Relaxed structures: F-43m BeS(110) on F-43m ZnS(110)

4 cells of BeS(110) on 3 of ZnS(110), with [1-10] along [1-1-2]; the film is strained by −4.4% and −4.4% in the plane and +2.7% along its normal. The learned potential PET-MAD placed the film on the substrate, for up to three pairs of terminations. DFT then relaxed up to 6 Å on each side of the interface, with the rest of the substrate held and the rest of the film rigid, and the same atoms of each slab alone.

The interface (44 Be, 74 S and 30 Zn atoms), relaxed in r2SCAN+rVV10:
148
Lattice="3.7975 5.3705 0 -7.595 5.3705 0 0 0 51.84" pbc="T T F"
S -3.799 4.121 6.79
S -0.002 4.121 6.79
S -3.799 9.491 6.79
Zn -1.902 3.067 7.355
Zn 1.896 3.067 7.355
Zn -1.902 8.438 7.355
Zn -3.796 5.366 8.73
Zn 0.002 5.366 8.73
Zn -3.796 10.737 8.73
S -1.898 1.343 8.832
S -5.695 6.714 8.832
S -1.898 6.714 8.832
Zn -1.898 2.696 10.738
Zn 1.9 2.696 10.738
S -3.796 4.047 10.688
S 0.001 4.047 10.688
Zn -1.898 8.066 10.738
S -3.796 9.418 10.688
Zn 0 0 12.608
S -1.899 1.343 12.608
Zn -3.798 5.37 12.608
Zn 0 5.37 12.608
S -5.696 6.713 12.608
S -1.899 6.713 12.608
Zn -1.899 2.685 14.507
Zn 1.899 2.685 14.507
S -3.797 4.028 14.507
S 0 4.028 14.507
Zn -1.899 8.056 14.507
S -3.798 9.398 14.507
Zn 0 0 16.406
S -1.899 1.343 16.406
Zn -3.798 5.37 16.406
Zn 0 5.37 16.406
S -5.696 6.713 16.406
S -1.899 6.713 16.406
Zn -1.899 2.685 18.305
Zn 1.899 2.685 18.305
S -3.797 4.028 18.305
S 0 4.028 18.305
Zn -1.899 8.056 18.305
S -3.798 9.398 18.305
Zn -0.007 0.009 20.183
S -1.9 1.362 20.226
Zn -3.798 5.384 20.173
Zn -0.001 5.379 20.184
S -5.701 6.726 20.208
S -1.901 6.73 20.213
S -3.792 4.006 22.059
S -0.002 4.035 22.103
S -3.817 9.399 22.089
Zn -1.891 2.671 22.191
Zn -5.705 8.04 22.159
Zn -1.914 8.062 22.157
Zn -3.777 5.705 23.549
Zn -0.027 0.329 23.636
Zn -0.012 5.762 23.588
S -5.687 6.755 24.067
S -1.92 6.832 24.098
S -1.905 1.45 24.158
S -3.941 10.393 27.142
S -2.059 5.012 27.168
S -5.877 7.746 27.228
S -0.17 7.72 27.186
Be -2.2 3.098 27.651
Be -6.004 5.825 27.666
Be -0.322 5.813 27.676
Be -4.104 8.49 27.666
Be 0.898 2.946 29.041
Be -2.897 5.615 29
Be 2.8 5.621 28.988
Be -0.999 8.309 29.007
S -1.041 2.291 29.097
S -4.841 4.984 29.091
S 0.855 4.99 29.099
S -2.939 7.662 29.094
S -2 4.986 30.819
S -5.797 7.672 30.836
S -0.105 7.677 30.825
S -3.9 10.356 30.812
Be -1.964 2.943 30.854
Be -5.76 5.63 30.854
Be -0.064 5.637 30.858
Be -3.859 8.315 30.854
S -1.044 2.297 32.597
Be 0.891 2.941 32.597
S -4.841 4.982 32.597
S 0.855 4.982 32.597
Be -2.906 5.626 32.597
Be 2.79 5.626 32.597
S -2.942 7.667 32.597
Be -1.007 8.311 32.597
Be -1.957 2.941 34.364
S -1.993 4.982 34.363
Be -5.754 5.626 34.364
Be -0.058 5.626 34.364
S -5.791 7.667 34.363
S -0.094 7.667 34.363
Be -3.856 8.311 34.364
S -3.892 10.352 34.363
S -1.044 2.297 36.13
Be 0.891 2.941 36.13
S -4.841 4.982 36.13
S 0.855 4.982 36.13
Be -2.906 5.626 36.13
Be 2.79 5.626 36.13
S -2.942 7.667 36.13
Be -1.007 8.311 36.13
Be -1.957 2.941 37.896
S -1.993 4.982 37.896
Be -5.754 5.626 37.896
Be -0.058 5.626 37.896
S -5.791 7.667 37.896
S -0.094 7.667 37.896
Be -3.856 8.311 37.896
S -3.892 10.352 37.896
S -1.044 2.297 39.662
Be 0.891 2.941 39.663
S -4.841 4.982 39.662
S 0.855 4.982 39.662
Be -2.906 5.626 39.663
Be 2.79 5.626 39.663
S -2.942 7.667 39.662
Be -1.007 8.311 39.663
Be -1.962 2.947 41.394
S -1.999 4.987 41.435
Be -5.76 5.632 41.394
Be -0.064 5.632 41.394
S -5.797 7.672 41.435
S -0.1 7.672 41.435
Be -3.861 8.317 41.394
S -3.898 10.358 41.435
S -1.043 2.298 43.154
Be 0.897 2.94 43.239
S -4.84 4.984 43.154
S 0.856 4.984 43.154
Be -2.9 5.625 43.239
Be 2.796 5.625 43.239
S -2.942 7.669 43.154
Be -1.002 8.311 43.239
Be -2.235 3.144 44.55
Be -6.032 5.829 44.55
Be -0.336 5.829 44.55
Be -4.134 8.514 44.55
S -2.069 5.04 45.072
S -5.867 7.726 45.072
S -0.17 7.726 45.072
S -3.968 10.411 45.072

The strained slab of F-43m BeS(110) alone (44 Be and 44 S atoms), relaxed in r2SCAN+rVV10:
88
Lattice="3.7975 5.3705 0 -7.595 5.3705 0 0 0 32" pbc="T T F"
S -2.063 5.025 7.046
S -5.861 7.71 7.046
S -0.165 7.71 7.046
S -3.962 10.395 7.046
Be -2.217 3.119 7.548
Be -6.014 5.804 7.548
Be -0.318 5.804 7.548
Be -4.116 8.489 7.548
Be 0.899 2.931 8.876
Be -2.899 5.616 8.876
Be 2.797 5.616 8.876
Be -1 8.301 8.876
S -1.044 2.29 8.97
S -4.841 4.975 8.97
S 0.855 4.975 8.97
S -2.943 7.66 8.97
Be -1.962 2.94 10.729
S -2.001 4.982 10.694
Be -5.759 5.626 10.729
Be -0.063 5.626 10.729
S -5.798 7.667 10.694
S -0.102 7.667 10.694
Be -3.86 8.311 10.729
S -3.9 10.352 10.694
S -1.042 2.292 12.468
Be 0.893 2.935 12.468
S -4.839 4.977 12.468
S 0.857 4.977 12.468
Be -2.904 5.621 12.468
Be 2.792 5.621 12.468
S -2.941 7.662 12.468
Be -1.006 8.306 12.468
Be -1.955 2.936 14.234
S -1.991 4.977 14.234
Be -5.752 5.621 14.234
Be -0.056 5.621 14.234
S -5.789 7.662 14.234
S -0.092 7.662 14.234
Be -3.854 8.306 14.234
S -3.89 10.347 14.234
S -1.042 2.292 16
Be 0.893 2.935 16.001
S -4.839 4.977 16
S 0.857 4.977 16
Be -2.904 5.621 16.001
Be 2.792 5.621 16.001
S -2.941 7.662 16
Be -1.006 8.306 16.001
Be -1.955 2.936 17.767
S -1.991 4.977 17.767
Be -5.752 5.621 17.767
Be -0.056 5.621 17.767
S -5.789 7.662 17.767
S -0.092 7.662 17.767
Be -3.854 8.306 17.767
S -3.89 10.347 17.767
S -1.042 2.292 19.533
Be 0.893 2.935 19.533
S -4.839 4.977 19.533
S 0.857 4.977 19.533
Be -2.904 5.621 19.533
Be 2.792 5.621 19.533
S -2.941 7.662 19.533
Be -1.006 8.306 19.533
Be -1.961 2.941 21.265
S -1.997 4.982 21.305
Be -5.758 5.627 21.265
Be -0.062 5.627 21.265
S -5.795 7.667 21.305
S -0.099 7.667 21.305
Be -3.859 8.312 21.265
S -3.896 10.352 21.305
S -1.041 2.293 23.025
S -4.838 4.978 23.025
S 0.858 4.978 23.025
S -2.94 7.664 23.025
Be 0.899 2.935 23.11
Be -2.898 5.62 23.11
Be 2.798 5.62 23.11
Be -1 8.305 23.11
Be -2.233 3.138 24.421
Be -6.031 5.824 24.421
Be -0.334 5.824 24.421
Be -4.132 8.509 24.421
S -2.067 5.035 24.943
S -5.865 7.72 24.943
S -0.169 7.72 24.943
S -3.966 10.406 24.943
